Relaxed structures from a DFT study of these cases:
- tricarbonyl(trimethylenemethane)ruthenium adsorbed on a full inhibitor layer of ethanol (bound by EtOH + OH* → C2H5O* + H2O; 5.6 per nm²) on Cu2O(100) with 5.6 bridging OH per nm² (a model of copper's native oxide)
- the reaction [C2H5O]* + Ru(tmm)(CO)3 → [C2H5O]Ru(tmm)(CO)2* + CO (Ru(tmm)(CO)3 = tricarbonyl(trimethylenemethane)ruthenium) at a full inhibitor layer of ethanol (bound by EtOH + OH* → C2H5O* + H2O; 5.6 per nm²) on Cu2O(100) with 5.6 bridging OH per nm² (a model of copper's native oxide)
- tricarbonyl(trimethylenemethane)ruthenium adsorbed on a full inhibitor layer of ethanol (bound by EtOH + OH* → C2H5O* + H2O; 5.6 per nm²), less one molecule per cell, on Cu2O(100) with 5.6 bridging OH per nm² (a model of copper's native oxide)
- the reaction O-H* + Ru(tmm)(CO)3 → O-Ru(CO)3(tmm·H)* (Ru(tmm)(CO)3 = tricarbonyl(trimethylenemethane)ruthenium) at a full inhibitor layer of ethanol (bound by EtOH + OH* → C2H5O* + H2O; 5.6 per nm²), less one molecule per cell, on Cu2O(100) with 5.6 bridging OH per nm² (a model of copper's native oxide)
- the reaction Ru(tmm)(CO)3 → Ru(tmm)(CO)2* + CO (Ru(tmm)(CO)3 = tricarbonyl(trimethylenemethane)ruthenium) at a full inhibitor layer of ethanol (bound by EtOH + OH* → C2H5O* + H2O; 5.6 per nm²), less one molecule per cell, on Cu2O(100) with 5.6 bridging OH per nm² (a model of copper's native oxide)
- the reaction [C2H5O]* + Ru(tmm)(CO)3 → [C2H5O]Ru(tmm)(CO)2* + CO (Ru(tmm)(CO)3 = tricarbonyl(trimethylenemethane)ruthenium) at a full inhibitor layer of ethanol (bound by EtOH + OH* → C2H5O* + H2O; 5.6 per nm²), less one molecule per cell, on Cu2O(100) with 5.6 bridging OH per nm² (a model of copper's native oxide)

They can include metastable forms and reference structures, such as a clean host or a free molecule. Learned potentials proposed many of the starting structures, and made any amorphous part.

A slab (C23Cu64H54O43Ru), relaxed in r2SCAN+rVV10 with the first 56 atoms held:
185
Lattice="11.9648 0 0 0 11.9648 0 0 0 30" pbc="T T F"
H 2.984 0.804 6.008
H 8.967 0.816 6.012
H 5.975 3.802 6.002
H 11.955 3.81 6.005
H 2.991 6.791 6.003
H 8.97 6.787 6
H 5.982 9.79 6.003
H 11.963 9.783 6.015
O 5.976 2.989 6.521
O 11.957 2.994 6.521
O 2.989 5.976 6.522
O 8.971 5.975 6.521
O 5.98 8.975 6.521
O 11.962 8.967 6.53
O 2.984 11.954 6.526
O 8.966 11.963 6.525
Cu 1.565 0.014 7.71
Cu 4.402 0.014 7.711
Cu 7.549 0.019 7.712
Cu 10.384 0.017 7.71
Cu 1.411 3.013 7.706
Cu 4.558 3.011 7.706
Cu 7.394 3.013 7.707
Cu 10.54 3.014 7.707
Cu 1.57 6.001 7.707
Cu 4.406 5.999 7.709
Cu 7.552 5.999 7.706
Cu 10.388 6.001 7.708
Cu 1.416 8.988 7.714
Cu 4.563 8.997 7.707
Cu 7.397 8.995 7.708
Cu 10.542 8.988 7.713
O 5.975 0.001 8.656
O 2.984 2.989 8.651
O 8.967 2.991 8.653
O 5.98 5.982 8.652
O 11.962 5.983 8.652
O 2.992 8.972 8.655
O 8.968 8.971 8.656
O 11.957 11.963 8.655
Cu 2.983 1.487 9.713
Cu 5.978 1.505 9.71
Cu 8.969 1.488 9.714
Cu 11.959 1.503 9.708
Cu 2.985 4.491 9.708
Cu 5.98 4.481 9.716
Cu 8.97 4.493 9.71
Cu 11.96 4.482 9.714
Cu 2.989 7.469 9.715
Cu 5.978 7.486 9.708
Cu 8.969 7.469 9.718
Cu 11.961 7.485 9.71
Cu 2.986 10.476 9.71
Cu 5.977 10.463 9.717
Cu 8.969 10.476 9.71
Cu 11.958 10.46 9.715
O 5.976 2.991 10.791
O 11.96 2.99 10.788
O 2.986 5.977 10.788
O 8.969 5.978 10.792
O 5.982 8.97 10.789
O 11.951 8.97 10.792
O 2.981 11.962 10.79
O 8.972 11.962 10.79
Cu 4.463 0.009 11.878
Cu 10.449 0.003 11.885
Cu 1.474 2.989 11.881
Cu 4.49 2.981 11.873
Cu 7.457 2.996 11.882
Cu 10.475 2.984 11.87
Cu 1.5 5.975 11.868
Cu 4.466 5.986 11.879
Cu 7.484 5.974 11.874
Cu 10.448 5.985 11.884
Cu 1.468 8.984 11.879
Cu 4.493 8.973 11.866
Cu 7.458 8.976 11.886
Cu 10.468 8.963 11.878
Cu 1.499 11.956 11.875
Cu 7.487 11.961 11.87
O 5.979 0.012 12.917
O 2.986 2.98 12.926
O 8.971 2.992 12.923
O 5.978 5.985 12.924
O 11.963 5.984 12.924
O 2.986 8.993 12.915
O 8.967 8.971 12.936
O 11.961 11.962 12.93
Cu 8.938 1.403 13.846
Cu 5.939 4.393 13.842
Cu 11.927 4.392 13.843
Cu 2.946 7.402 13.831
Cu 5.929 10.386 13.835
Cu 2.955 1.397 13.859
Cu 0.03 1.576 13.872
Cu 6.007 1.584 13.869
Cu 3.011 4.569 13.851
Cu 9.008 4.57 13.868
Cu 8.936 7.38 13.856
Cu 0.025 7.562 13.869
Cu 6.009 7.568 13.861
Cu 11.915 10.373 13.852
Cu 3.023 10.561 13.876
Cu 9.008 10.555 13.871
O 2.907 5.993 15.031
O 5.896 8.985 15.048
O 2.915 0 15.077
O 8.897 0.005 15.063
O 5.903 2.995 15.063
O 11.89 2.992 15.058
O 8.9 5.976 15.068
O 11.876 8.972 15.064
H 4.889 0.158 15.724
H 10.872 0.165 15.709
H 1.904 3.148 15.693
H 7.886 3.148 15.686
H 4.885 6.146 15.673
H 10.877 6.157 15.703
H 1.89 9.14 15.701
H 7.87 9.191 15.683
C 3.871 0.095 16.139
C 9.854 0.108 16.123
C 0.888 3.099 16.114
C 6.871 3.103 16.11
C 3.867 6.086 16.09
C 9.863 6.072 16.124
C 0.874 9.074 16.121
C 6.856 9.103 16.102
H 3.972 3.975 16.495
H 10.037 3.962 16.512
H 1.014 6.969 16.542
H 7.044 6.999 16.511
H 1.01 1 16.57
H 6.977 1.002 16.56
H 9.668 1.054 16.647
H 0.709 4.051 16.629
H 6.698 4.056 16.625
H 3.683 7.027 16.624
H 0.685 10.016 16.65
H 3.998 9.952 16.559
H 6.648 10.037 16.638
H 9.981 9.969 16.558
H 3.683 1.037 16.67
H 9.664 7.003 16.669
C 3.769 4.908 17.031
C 6.793 7.922 17.043
C 0.788 1.942 17.081
C 6.774 1.944 17.077
C 9.793 4.881 17.053
C 0.787 7.901 17.069
C 3.772 10.885 17.085
C 9.754 10.905 17.078
H 5.782 1.895 17.532
H 11.754 1.885 17.519
H 8.799 4.785 17.492
H 2.78 4.852 17.489
H 5.796 7.827 17.479
H 11.756 7.829 17.51
H 2.773 10.816 17.52
H 8.753 10.841 17.511
H 4.511 5.009 17.827
H 1.512 2.072 17.89
H 7.518 2.059 17.871
H 10.516 5.002 17.865
H 1.515 8.023 17.875
H 7.517 8.06 17.852
H 4.493 11.001 17.899
H 10.475 11.028 17.891
H 6.87 5.789 18.725
H 6.608 4.021 19.158
O 3.813 7.845 19.353
C 6.703 5.047 19.496
C 4.297 7.011 19.972
O 3.195 3.398 20.299
H 7.311 7.438 20.499
C 3.908 4.248 20.578
C 7.194 5.296 20.815
Ru 5.15 5.642 20.997
C 7.133 6.662 21.233
H 6.706 3.3 21.51
C 6.792 4.34 21.799
H 7.383 6.906 22.258
C 4.405 6.14 22.688
H 7.03 4.529 22.838
O 3.993 6.437 23.713

A slab (C23Cu64H54O43Ru), relaxed in r2SCAN+rVV10 with the first 56 atoms held:
185
Lattice="11.9648 0 0 0 11.9648 0 0 0 30" pbc="T T F"
H 2.984 0.804 6.008
H 8.967 0.816 6.012
H 5.975 3.802 6.002
H 11.955 3.81 6.005
H 2.991 6.791 6.003
H 8.97 6.787 6
H 5.982 9.79 6.003
H 11.963 9.783 6.015
O 5.976 2.989 6.521
O 11.957 2.994 6.521
O 2.989 5.976 6.522
O 8.971 5.975 6.521
O 5.98 8.975 6.521
O 11.962 8.967 6.53
O 2.984 11.954 6.526
O 8.966 11.963 6.525
Cu 1.565 0.014 7.71
Cu 4.402 0.014 7.711
Cu 7.549 0.019 7.712
Cu 10.384 0.017 7.71
Cu 1.411 3.013 7.706
Cu 4.558 3.011 7.706
Cu 7.394 3.013 7.707
Cu 10.54 3.014 7.707
Cu 1.57 6.001 7.707
Cu 4.406 5.999 7.709
Cu 7.552 5.999 7.706
Cu 10.388 6.001 7.708
Cu 1.416 8.988 7.714
Cu 4.563 8.997 7.707
Cu 7.397 8.995 7.708
Cu 10.542 8.988 7.713
O 5.975 0.001 8.656
O 2.984 2.989 8.651
O 8.967 2.991 8.653
O 5.98 5.982 8.652
O 11.962 5.983 8.652
O 2.992 8.972 8.655
O 8.968 8.971 8.656
O 11.957 11.963 8.655
Cu 2.983 1.487 9.713
Cu 5.978 1.505 9.71
Cu 8.969 1.488 9.714
Cu 11.959 1.503 9.708
Cu 2.985 4.491 9.708
Cu 5.98 4.481 9.716
Cu 8.97 4.493 9.71
Cu 11.96 4.482 9.714
Cu 2.989 7.469 9.715
Cu 5.978 7.486 9.708
Cu 8.969 7.469 9.718
Cu 11.961 7.485 9.71
Cu 2.986 10.476 9.71
Cu 5.977 10.463 9.717
Cu 8.969 10.476 9.71
Cu 11.958 10.46 9.715
O 5.983 2.99 10.792
O 11.952 2.989 10.788
O 2.989 5.977 10.789
O 8.964 5.978 10.792
O 0 8.97 10.791
O 5.971 8.97 10.789
O 2.981 11.962 10.79
O 8.969 11.962 10.79
Cu 4.462 0.007 11.88
Cu 10.448 0.006 11.883
Cu 1.468 2.992 11.878
Cu 4.495 2.983 11.87
Cu 7.46 2.999 11.888
Cu 10.471 2.988 11.876
Cu 1.503 5.965 11.869
Cu 4.467 5.983 11.883
Cu 7.479 5.974 11.875
Cu 10.445 5.979 11.882
Cu 1.48 8.974 11.882
Cu 4.488 8.966 11.873
Cu 7.452 8.974 11.877
Cu 10.477 8.96 11.868
Cu 1.497 11.961 11.873
Cu 7.483 11.96 11.87
O 5.978 0.008 12.92
O 11.959 0.007 12.928
O 2.986 2.988 12.915
O 8.971 3.002 12.935
O 5.977 5.983 12.932
O 11.962 5.964 12.919
O 2.988 8.973 12.931
O 8.969 8.966 12.913
Cu 2.947 1.406 13.847
Cu 8.932 1.408 13.848
Cu 2.962 7.377 13.844
Cu 8.912 7.384 13.845
Cu 5.926 10.381 13.838
Cu 11.941 10.374 13.835
Cu 8.996 10.549 13.848
Cu 0.022 1.584 13.875
Cu 6.015 1.581 13.873
Cu 5.945 4.391 13.852
Cu 11.915 4.384 13.856
Cu 3.029 4.56 13.868
Cu 8.99 4.58 13.882
Cu 0.044 7.544 13.857
Cu 6.001 7.565 13.871
Cu 3.016 10.557 13.867
O 11.913 8.963 15.038
O 8.893 11.958 15.045
O 2.903 0.006 15.059
O 5.908 2.991 15.067
O 11.87 2.99 15.076
O 2.929 5.974 15.057
O 8.869 5.994 15.071
O 5.881 8.984 15.056
H 4.878 0.159 15.712
H 10.867 0.188 15.684
H 1.88 3.156 15.722
H 7.884 3.161 15.709
H 4.904 6.129 15.703
H 10.848 6.168 15.703
H 1.923 9.136 15.68
H 7.858 9.14 15.697
C 3.858 0.104 16.123
C 9.854 0.072 16.101
C 0.862 3.091 16.136
C 6.867 3.095 16.126
C 3.885 6.075 16.117
C 9.833 6.116 16.125
C 0.907 9.061 16.097
C 6.839 9.103 16.114
H 10.06 9.916 16.42
H 1.061 6.954 16.504
H 1.002 0.985 16.559
H 7.008 0.988 16.552
H 3.673 1.05 16.647
H 4.004 3.972 16.555
H 9.968 4.02 16.593
H 3.702 7.023 16.638
H 6.948 7.009 16.6
H 9.648 7.069 16.636
H 0.712 9.999 16.633
H 3.976 9.965 16.552
H 6.662 10.063 16.616
H 9.64 0.981 16.678
H 0.67 4.032 16.666
H 6.676 4.037 16.654
C 0.82 7.88 17.036
C 9.803 10.815 16.989
C 0.768 1.916 17.084
C 6.777 1.921 17.074
C 3.78 4.909 17.073
C 9.741 4.964 17.098
C 6.729 7.96 17.096
C 3.75 10.9 17.074
H 8.808 10.693 17.421
H 5.781 1.845 17.514
H 11.731 1.843 17.514
H 2.78 4.85 17.506
H 8.744 4.905 17.538
H 11.787 7.797 17.467
H 5.73 7.916 17.533
H 2.747 10.838 17.501
H 10.521 10.918 17.807
H 1.487 2.039 17.899
H 7.501 2.045 17.886
H 4.502 5.031 17.886
H 10.465 5.106 17.906
H 1.54 8.001 17.851
H 7.455 8.094 17.903
H 4.469 11.019 17.888
O 6.725 11.278 19.222
O 9.913 7.911 19.291
C 7.518 10.826 19.912
C 9.498 8.746 19.956
H 10.072 0.586 20.148
H 11.344 11.225 20.19
C 10.449 11.653 20.624
Ru 8.857 10.143 21.092
H 8.509 0.849 22.044
C 10.193 11.445 22.015
C 7.692 9.053 22.145
H 11.485 9.706 22.122
C 10.588 10.166 22.516
C 8.919 11.908 22.473
O 7.009 8.414 22.804
H 10.322 9.898 23.531
H 8.616 11.679 23.486

A slab (C23Cu64H54O43Ru), relaxed in r2SCAN+rVV10 with the first 56 atoms held:
185
Lattice="11.9648 0 0 0 11.9648 0 0 0 30" pbc="T T F"
H 2.984 0.804 6.008
H 8.967 0.816 6.012
H 5.975 3.802 6.002
H 11.955 3.81 6.005
H 2.991 6.791 6.003
H 8.97 6.787 6
H 5.982 9.79 6.003
H 11.963 9.783 6.015
O 5.976 2.989 6.521
O 11.957 2.994 6.521
O 2.989 5.976 6.522
O 8.971 5.975 6.521
O 5.98 8.975 6.521
O 11.962 8.967 6.53
O 2.984 11.954 6.526
O 8.966 11.963 6.525
Cu 1.565 0.014 7.71
Cu 4.402 0.014 7.711
Cu 7.549 0.019 7.712
Cu 10.384 0.017 7.71
Cu 1.411 3.013 7.706
Cu 4.558 3.011 7.706
Cu 7.394 3.013 7.707
Cu 10.54 3.014 7.707
Cu 1.57 6.001 7.707
Cu 4.406 5.999 7.709
Cu 7.552 5.999 7.706
Cu 10.388 6.001 7.708
Cu 1.416 8.988 7.714
Cu 4.563 8.997 7.707
Cu 7.397 8.995 7.708
Cu 10.542 8.988 7.713
O 5.975 0.001 8.656
O 2.984 2.989 8.651
O 8.967 2.991 8.653
O 5.98 5.982 8.652
O 11.962 5.983 8.652
O 2.992 8.972 8.655
O 8.968 8.971 8.656
O 11.957 11.963 8.655
Cu 2.983 1.487 9.713
Cu 5.978 1.505 9.71
Cu 8.969 1.488 9.714
Cu 11.959 1.503 9.708
Cu 2.985 4.491 9.708
Cu 5.98 4.481 9.716
Cu 8.97 4.493 9.71
Cu 11.96 4.482 9.714
Cu 2.989 7.469 9.715
Cu 5.978 7.486 9.708
Cu 8.969 7.469 9.718
Cu 11.961 7.485 9.71
Cu 2.986 10.476 9.71
Cu 5.977 10.463 9.717
Cu 8.969 10.476 9.71
Cu 11.958 10.46 9.715
O 5.984 2.99 10.791
O 11.958 2.99 10.787
O 2.983 5.977 10.788
O 8.965 5.978 10.792
O 5.977 8.97 10.79
O 11.953 8.97 10.792
O 2.98 11.962 10.79
O 8.967 11.962 10.79
Cu 4.461 0 11.88
Cu 10.445 0.001 11.884
Cu 1.476 2.987 11.876
Cu 4.498 2.979 11.87
Cu 7.464 2.994 11.882
Cu 10.476 2.985 11.873
Cu 1.495 5.976 11.866
Cu 4.462 5.984 11.881
Cu 7.479 5.975 11.874
Cu 10.443 5.984 11.885
Cu 1.47 8.984 11.881
Cu 4.491 8.972 11.87
Cu 7.454 8.973 11.885
Cu 10.469 8.963 11.876
Cu 1.496 11.957 11.874
Cu 7.482 11.952 11.871
O 2.99 2.979 12.917
O 8.975 2.993 12.929
O 5.973 5.983 12.925
O 11.958 5.985 12.924
O 2.985 8.995 12.92
O 8.966 8.969 12.93
O 5.976 11.953 12.92
O 11.957 11.961 12.927
Cu 8.93 1.397 13.843
Cu 5.962 4.388 13.839
Cu 11.931 4.394 13.845
Cu 2.993 4.569 13.841
Cu 2.926 7.4 13.83
Cu 2.948 1.398 13.852
Cu 0.025 1.575 13.869
Cu 6.021 1.565 13.863
Cu 8.995 4.575 13.87
Cu 8.916 7.381 13.854
Cu 0.026 7.562 13.87
Cu 6.007 7.563 13.869
Cu 5.929 10.369 13.85
Cu 11.915 10.374 13.851
Cu 8.994 10.548 13.873
Cu 3.015 10.563 13.88
O 2.885 5.987 15.028
O 2.902 0.007 15.076
O 8.883 -0.001 15.061
O 5.933 2.983 15.05
O 11.89 2.991 15.056
O 8.878 5.982 15.07
O 5.883 8.971 15.068
O 11.875 8.973 15.064
H 4.868 6.186 15.639
H 4.876 0.172 15.724
H 10.859 0.161 15.704
H 1.904 3.127 15.696
H 7.914 3.108 15.685
H 10.856 6.187 15.696
H 1.886 9.144 15.708
H 7.854 9.144 15.723
C 3.857 0.113 16.139
C 9.841 0.103 16.12
C 0.887 3.085 16.114
C 6.895 3.079 16.103
C 3.861 6.078 16.072
C 9.846 6.089 16.121
C 0.869 9.076 16.124
C 6.833 9.081 16.131
H 4.023 3.956 16.399
H 10.046 3.981 16.507
H 1.01 6.971 16.546
H 0.986 0.982 16.556
H 6.961 0.977 16.555
H 9.656 1.049 16.643
H 0.716 4.036 16.634
H 6.733 4.036 16.614
H 3.656 6.993 16.641
H 6.977 6.978 16.572
H 3.986 9.974 16.577
H 9.973 9.964 16.554
H 3.668 1.059 16.662
H 9.638 7.017 16.668
H 0.677 10.018 16.653
H 6.638 10.025 16.655
C 3.825 4.867 16.974
C 9.794 4.897 17.049
C 0.774 1.923 17.073
C 6.774 1.923 17.071
C 0.78 7.902 17.072
C 6.737 7.913 17.088
C 3.757 10.911 17.094
C 9.745 10.899 17.074
H 5.781 1.894 17.526
H 11.74 1.874 17.51
H 2.858 4.774 17.474
H 8.802 4.791 17.492
H 5.735 7.841 17.517
H 11.747 7.83 17.509
H 2.758 10.846 17.527
H 8.745 10.833 17.509
H 4.601 4.956 17.737
H 1.501 2.038 17.882
H 7.521 2.022 17.866
H 10.518 5.026 17.859
H 1.505 8.024 17.881
H 7.457 8.049 17.902
H 4.476 11.038 17.909
H 10.467 11.024 17.886
H 6.95 4.016 19.044
H 6.929 5.853 18.993
O 3.651 2.6 19.629
C 6.83 4.949 19.581
O 3.575 7.227 19.572
C 4.151 3.493 20.143
C 4.105 6.362 20.103
Ru 5.07 4.955 20.965
C 7.15 4.986 20.973
H 6.907 7.137 21.102
H 6.972 2.836 21.197
C 6.806 6.203 21.641
C 6.842 3.79 21.694
C 4.089 4.966 22.608
H 6.915 6.258 22.716
H 6.951 3.786 22.771
O 3.536 4.977 23.609

A slab (C21Cu64H50O43Ru), relaxed in r2SCAN+rVV10 with the first 56 atoms held:
179
Lattice="11.9648 0 0 0 11.9648 0 0 0 30" pbc="T T F"
H 2.984 0.804 6.008
H 8.967 0.816 6.012
H 5.975 3.802 6.002
H 11.955 3.81 6.005
H 2.991 6.791 6.003
H 8.97 6.787 6
H 5.982 9.79 6.003
H 11.963 9.783 6.015
O 5.976 2.989 6.521
O 11.957 2.994 6.521
O 2.989 5.976 6.522
O 8.971 5.975 6.521
O 5.98 8.975 6.521
O 11.962 8.967 6.53
O 2.984 11.954 6.526
O 8.966 11.963 6.525
Cu 1.565 0.014 7.71
Cu 4.402 0.014 7.711
Cu 7.549 0.019 7.712
Cu 10.384 0.017 7.71
Cu 1.411 3.013 7.706
Cu 4.558 3.011 7.706
Cu 7.394 3.013 7.707
Cu 10.54 3.014 7.707
Cu 1.57 6.001 7.707
Cu 4.406 5.999 7.709
Cu 7.552 5.999 7.706
Cu 10.388 6.001 7.708
Cu 1.416 8.988 7.714
Cu 4.563 8.997 7.707
Cu 7.397 8.995 7.708
Cu 10.542 8.988 7.713
O 5.975 0.001 8.656
O 2.984 2.989 8.651
O 8.967 2.991 8.653
O 5.98 5.982 8.652
O 11.962 5.983 8.652
O 2.992 8.972 8.655
O 8.968 8.971 8.656
O 11.957 11.963 8.655
Cu 2.983 1.487 9.713
Cu 5.978 1.505 9.71
Cu 8.969 1.488 9.714
Cu 11.959 1.503 9.708
Cu 2.985 4.491 9.708
Cu 5.98 4.481 9.716
Cu 8.97 4.493 9.71
Cu 11.96 4.482 9.714
Cu 2.989 7.469 9.715
Cu 5.978 7.486 9.708
Cu 8.969 7.469 9.718
Cu 11.961 7.485 9.71
Cu 2.986 10.476 9.71
Cu 5.977 10.463 9.717
Cu 8.969 10.476 9.71
Cu 11.958 10.46 9.715
O 5.956 2.99 10.789
O 11.963 2.99 10.789
O 2.975 5.978 10.787
O 8.976 5.977 10.791
O 0.011 8.97 10.792
O 5.993 8.969 10.79
O 2.981 11.963 10.79
O 8.944 11.962 10.791
Cu 1.483 0.01 11.854
Cu 10.428 0.006 11.876
Cu 1.471 3.005 11.891
Cu 4.471 2.992 11.869
Cu 7.437 2.981 11.872
Cu 10.469 2.979 11.86
Cu 1.495 5.987 11.875
Cu 4.456 5.985 11.875
Cu 7.486 5.968 11.865
Cu 10.456 5.99 11.88
Cu 1.495 8.989 11.879
Cu 4.512 8.973 11.873
Cu 7.474 8.962 11.881
Cu 10.492 8.97 11.873
Cu 4.461 11.943 11.878
Cu 7.463 11.938 11.883
O 11.946 0.024 12.912
O 2.981 3.022 12.94
O 8.955 2.965 12.902
O 5.975 5.968 12.907
O 11.961 6.003 12.935
O 3.009 9.007 12.924
O 8.988 8.963 12.923
O 5.959 11.91 12.942
Cu 8.926 1.387 13.838
Cu 5.9 4.386 13.836
Cu 11.899 4.403 13.839
Cu 2.927 7.414 13.839
Cu 8.978 7.362 13.829
Cu 11.948 10.403 13.842
Cu 2.908 1.443 13.872
Cu 5.914 1.533 13.861
Cu 11.962 1.595 13.87
Cu 9.012 4.532 13.857
Cu 2.981 4.604 13.882
Cu 6.021 7.539 13.857
Cu 0.049 7.582 13.881
Cu 5.993 10.348 13.905
Cu 9 10.544 13.864
Cu 2.938 10.589 13.856
O 5.81 2.97 15.021
O 8.933 5.954 15.033
O 2.758 0.027 15.053
O 11.834 3.007 15.059
O 2.856 6.024 15.064
O 5.986 8.924 15.085
O 11.933 9.008 15.061
O 8.877 11.956 15.054
H 7.998 8.93 15.639
H 3.488 0.045 15.682
H 10.845 0.174 15.715
H 7.758 3.129 15.745
H 1.833 3.173 15.74
H 10.9 6.048 15.718
H 4.832 6.18 15.708
H 1.944 9.093 15.72
C 9.825 0.101 16.123
C 6.729 3.009 16.115
C 0.807 3.127 16.136
C 9.871 6.031 16.111
C 3.814 6.134 16.123
C 6.997 8.925 16.099
C 0.918 9.11 16.127
H 6.939 0.881 16.367
H 7.047 6.805 16.464
H 9.965 9.963 16.549
H 0.935 1.035 16.627
H 9.623 1.044 16.647
H 9.91 3.928 16.558
H 3.92 4.035 16.587
H 0.615 4.085 16.636
H 0.94 7.021 16.642
H 9.709 6.986 16.624
H 3.637 7.09 16.634
H 0.778 10.083 16.61
H 6.493 3.895 16.718
H 6.902 9.859 16.661
C 6.618 1.752 16.948
C 6.861 7.731 17.015
H 3.647 9.993 17.033
H 4.943 11.298 17.004
C 0.685 1.982 17.113
C 9.702 4.873 17.068
C 3.704 4.981 17.092
C 0.741 7.984 17.12
C 9.733 10.896 17.073
H 5.586 1.613 17.273
H 11.639 1.92 17.521
H 8.687 4.848 17.469
H 2.705 4.927 17.529
H 5.864 7.693 17.457
H 11.693 7.983 17.526
H 8.733 10.822 17.505
C 4.381 10.572 17.582
H 7.253 1.828 17.836
H 7.592 7.801 17.825
H 1.381 2.135 17.942
H 10.402 4.973 17.902
H 4.425 5.104 17.905
H 10.453 11.02 17.884
H 1.439 8.106 17.952
C 5.035 9.972 18.704
H 6.457 11.598 18.902
H 3.469 8.503 19
O 3.855 2.353 19.174
O 0.693 11.006 19.168
C 3.794 1.219 19.321
C 1.82 11.127 19.327
C 5.899 10.841 19.439
C 4.217 9.11 19.496
Ru 3.702 11.295 19.601
H 4.619 8.712 20.419
H 6.341 10.481 20.36
C 3.63 11.396 21.509
O 3.614 11.42 22.652

A slab (C21Cu64H50O43Ru), relaxed in r2SCAN+rVV10 with the first 56 atoms held:
179
Lattice="11.9648 0 0 0 11.9648 0 0 0 30" pbc="T T F"
H 2.984 0.804 6.008
H 8.967 0.816 6.012
H 5.975 3.802 6.002
H 11.955 3.81 6.005
H 2.991 6.791 6.003
H 8.97 6.787 6
H 5.982 9.79 6.003
H 11.963 9.783 6.015
O 5.976 2.989 6.521
O 11.957 2.994 6.521
O 2.989 5.976 6.522
O 8.971 5.975 6.521
O 5.98 8.975 6.521
O 11.962 8.967 6.53
O 2.984 11.954 6.526
O 8.966 11.963 6.525
Cu 1.565 0.014 7.71
Cu 4.402 0.014 7.711
Cu 7.549 0.019 7.712
Cu 10.384 0.017 7.71
Cu 1.411 3.013 7.706
Cu 4.558 3.011 7.706
Cu 7.394 3.013 7.707
Cu 10.54 3.014 7.707
Cu 1.57 6.001 7.707
Cu 4.406 5.999 7.709
Cu 7.552 5.999 7.706
Cu 10.388 6.001 7.708
Cu 1.416 8.988 7.714
Cu 4.563 8.997 7.707
Cu 7.397 8.995 7.708
Cu 10.542 8.988 7.713
O 5.975 0.001 8.656
O 2.984 2.989 8.651
O 8.967 2.991 8.653
O 5.98 5.982 8.652
O 11.962 5.983 8.652
O 2.992 8.972 8.655
O 8.968 8.971 8.656
O 11.957 11.963 8.655
Cu 2.983 1.487 9.713
Cu 5.978 1.505 9.71
Cu 8.969 1.488 9.714
Cu 11.959 1.503 9.708
Cu 2.985 4.491 9.708
Cu 5.98 4.481 9.716
Cu 8.97 4.493 9.71
Cu 11.96 4.482 9.714
Cu 2.989 7.469 9.715
Cu 5.978 7.486 9.708
Cu 8.969 7.469 9.718
Cu 11.961 7.485 9.71
Cu 2.986 10.476 9.71
Cu 5.977 10.463 9.717
Cu 8.969 10.476 9.71
Cu 11.958 10.46 9.715
O 5.968 2.99 10.789
O 11.941 2.99 10.787
O 2.989 5.977 10.789
O 8.973 5.977 10.79
O 0.002 8.97 10.793
O 5.98 8.969 10.793
O 2.978 11.963 10.788
O 8.984 11.963 10.791
Cu 4.479 11.939 11.847
Cu 1.498 0.001 11.877
Cu 1.455 3.004 11.878
Cu 4.473 2.997 11.856
Cu 7.448 2.979 11.876
Cu 10.457 2.977 11.871
Cu 1.505 5.988 11.872
Cu 4.47 5.99 11.882
Cu 7.488 5.982 11.87
Cu 10.454 5.996 11.879
Cu 1.481 8.981 11.886
Cu 4.495 8.965 11.878
Cu 7.462 8.971 11.885
Cu 10.485 8.973 11.878
Cu 7.497 11.93 11.869
Cu 10.456 11.963 11.895
O 0.003 0.004 12.942
O 2.971 3.024 12.911
O 8.954 2.964 12.925
O 0 6.008 12.923
O 5.986 5.995 12.923
O 2.99 8.989 12.935
O 8.979 8.982 12.927
O 5.982 11.894 12.906
Cu 3.032 1.448 13.848
Cu 5.936 1.523 13.816
Cu 5.959 4.402 13.836
Cu 11.887 4.408 13.825
Cu 8.951 7.386 13.838
Cu 8.91 1.383 13.858
Cu 11.962 1.586 13.875
Cu 8.972 4.544 13.864
Cu 3.024 4.594 13.867
Cu 2.981 7.401 13.861
Cu 0.051 7.578 13.881
Cu 6.002 7.564 13.882
Cu 5.946 10.342 13.89
Cu 11.963 10.391 13.881
Cu 3.054 10.578 13.859
Cu 8.999 10.553 13.883
O 3.056 0.039 15.046
O 5.841 2.958 14.981
O 11.833 3.011 15.044
O 8.893 5.973 15.035
O 2.935 5.997 15.068
O 5.919 8.948 15.112
O 11.946 8.985 15.082
O 8.859 11.957 15.081
H 3.904 0.051 15.511
H 10.821 0.22 15.748
H 1.835 3.236 15.692
H 4.909 6.102 15.728
H 10.864 6.061 15.706
H 1.961 9.11 15.732
H 7.926 9.062 15.675
H 7.754 2.916 15.809
C 6.699 2.922 16.125
C 0.82 3.147 16.105
C 9.839 6.04 16.108
C 3.887 6.064 16.137
C 0.94 9.046 16.145
C 6.924 9.009 16.131
C 9.803 0.114 16.153
H 6.614 0.789 16.405
H 9.883 3.933 16.532
H 3.937 3.951 16.534
H 1.022 6.926 16.486
H 7.058 6.894 16.501
H 1.047 1.053 16.564
H 0.602 4.087 16.627
H 9.682 6.991 16.631
H 10.002 9.973 16.553
H 9.572 1.042 16.69
H 6.534 3.843 16.698
H 3.719 7.006 16.674
H 6.778 9.945 16.683
H 0.758 9.973 16.705
C 6.393 1.704 16.967
C 0.76 1.982 17.067
C 3.749 4.885 17.072
C 9.677 4.873 17.053
C 0.826 7.842 17.051
C 6.851 7.814 17.055
C 9.746 10.893 17.088
H 4.4 9.565 17.171
H 3.044 10.803 17.166
H 5.34 1.7 17.257
H 11.723 1.871 17.486
H 8.663 4.841 17.459
H 2.75 4.852 17.511
H 5.866 7.73 17.52
H 11.797 7.786 17.5
H 8.751 10.789 17.526
C 3.893 10.375 17.685
H 7.599 7.909 17.847
H 7 1.697 17.876
H 1.458 2.158 17.89
H 4.474 4.969 17.885
H 10.38 4.965 17.886
H 1.565 7.909 17.854
H 10.465 11.025 17.9
C 4.624 11.206 18.591
H 2.986 0.643 18.791
H 6.174 9.725 18.943
C 3.827 0.192 19.303
C 5.616 10.542 19.379
O 0.441 10.138 19.677
O 3.849 6.983 19.79
C 3.696 8.117 19.837
C 1.58 10.066 19.763
Ru 3.488 10.017 19.864
H 4.29 0.787 20.08
H 6.116 11.099 20.162
C 3.62 10.24 21.76
O 3.736 10.411 22.885
